Relaxed surfaces of Y3GaO6 (Cmc21)

Miller indices refer to the conventional cell with roughly a = 8.8 Å, b = 11.1 Å, c = 5.4 Å. A slab's termination, or an adsorbate's site, needn't be the most stable one. Unless it was free, the lattice is the bulk crystal's, which may come from another functional.

A (010) slab (4 Ga, 24 O and 12 Y atoms), relaxed in r2SCAN+rVV10:
40
Lattice="5.3953 0 0 0 8.8229 0 0 0 25.9903" pbc="T T F"
O 1.36 1.496 7.765
O 1.36 7.326 7.765
O 1.159 4.411 8.103
Y 2.423 0 8.632
Y 5.389 2.661 8.695
Y 5.389 6.162 8.695
Ga 2.275 4.411 9.557
O 4.076 4.411 9.666
O 3.978 1.389 9.967
O 3.978 7.434 9.967
O 1.333 3.034 10.474
O 1.333 5.789 10.474
O 1.34 0 10.654
Ga 4.901 0 10.779
Y 2.455 1.7 11.843
Y 2.455 7.123 11.843
Y 0.024 4.411 11.867
O 4.154 0 12.499
O 3.934 2.994 12.772
O 3.934 5.829 12.772
O 1.237 2.994 13.218
O 1.237 5.829 13.218
O 1.456 0 13.491
Y 5.152 1.7 14.148
Y 2.722 4.411 14.123
Y 5.152 7.123 14.148
Ga 2.204 0 15.211
O 4.038 0 15.337
O 4.031 3.034 15.516
O 4.031 5.789 15.516
O 1.28 1.389 16.023
O 1.28 7.434 16.023
O 1.378 4.411 16.325
Ga 4.973 4.411 16.433
Y 2.692 2.661 17.295
Y 2.692 6.162 17.295
Y 5.12 0 17.358
O 3.857 4.411 17.887
O 4.057 1.496 18.226
O 4.057 7.326 18.226

A (010) slab (4 Ga, 24 O and 12 Y atoms), relaxed in r2SCAN+rVV10:
40
Lattice="5.3953 0 0 0 8.8229 0 0 0 26.6671" pbc="T T F"
O 4.31 1.685 8.11
O 4.31 7.138 8.11
O 1.444 0 8.342
Ga 5.01 0 8.355
Y 2.575 1.579 9.4
Y 2.575 7.244 9.4
Y 5.145 4.411 9.467
O 4.098 0 10.271
O 1.14 3.02 10.457
O 3.837 3.064 10.519
O 1.14 5.803 10.457
O 3.837 5.759 10.519
O 1.445 0 11.072
Y 5.153 1.686 11.701
Y 2.566 4.411 11.701
Y 5.153 7.137 11.701
Ga 2.249 0 12.739
O 4.064 0 13.009
O 3.995 2.979 13.21
O 3.995 5.844 13.21
O 1.297 1.433 13.457
O 1.297 7.39 13.457
O 1.367 4.411 13.658
Ga 4.947 4.411 13.928
Y 5.264 0 14.966
Y 2.455 2.726 14.966
Y 2.455 6.097 14.966
O 4.143 4.411 15.595
O 1.14 1.348 16.149
O 1.14 7.475 16.149
O 3.838 1.392 16.21
O 3.838 7.431 16.21
O 1.4 4.411 16.396
Y 2.447 0 17.2
Y 5.273 2.833 17.267
Y 5.273 5.99 17.267
Ga 2.312 4.411 18.312
O 4.141 4.411 18.326
O 1.612 2.726 18.557
O 1.612 6.097 18.557

A (010) slab (6 Ga, 36 O and 18 Y atoms), relaxed in r2SCAN+rVV10 with the first 28 atoms held:
60
Lattice="5.3953 0 0 0 8.8229 0 0 0 32.1985" pbc="T T F"
Ga 2.277 0 12.705
O 4.095 0 12.954
O 4.009 3.017 13.181
O 4.009 5.806 13.181
O 1.312 1.395 13.486
O 1.312 7.428 13.486
O 1.398 4.411 13.713
Ga 4.975 4.411 13.962
Y 2.448 2.708 14.935
Y 2.448 6.115 14.935
Y 0.002 0 14.966
O 4.196 4.411 15.666
O 3.919 1.415 15.913
O 3.919 7.407 15.913
O 1.222 1.415 16.286
O 1.222 7.407 16.286
O 1.499 4.411 16.533
Y 2.7 0 17.233
Y 5.145 2.708 17.264
Y 5.145 6.115 17.264
Ga 2.277 4.411 18.237
O 4.095 4.411 18.485
O 4.009 1.395 18.713
O 4.009 7.428 18.713
O 1.312 3.017 19.017
O 1.312 5.806 19.017
O 1.398 0 19.245
Ga 4.975 0 19.493
O 4.319 1.688 8.09
O 4.319 7.134 8.09
O 1.449 0 8.332
Ga 5.015 0 8.34
Y 2.585 1.582 9.378
Y 2.585 7.241 9.378
Y 5.167 4.411 9.467
O 4.098 0 10.239
O 1.156 3.018 10.466
O 3.85 3.062 10.501
O 1.156 5.805 10.466
O 3.85 5.761 10.501
O 1.444 0 11.063
Y 5.155 1.686 11.698
Y 2.601 4.411 11.702
Y 5.155 7.137 11.698
Y 2.457 1.686 20.501
Y 5.299 4.411 20.496
Y 2.457 7.137 20.501
O 4.142 0 21.136
O 3.854 3.018 21.732
O 1.152 3.062 21.697
O 1.152 5.761 21.697
O 3.854 5.805 21.732
O 1.4 0 21.96
Y 2.47 4.411 22.732
Y 5.283 1.582 22.82
Y 5.283 7.241 22.82
Ga 2.317 0 23.858
O 4.147 0 23.867
O 1.621 1.688 24.109
O 1.621 7.134 24.109
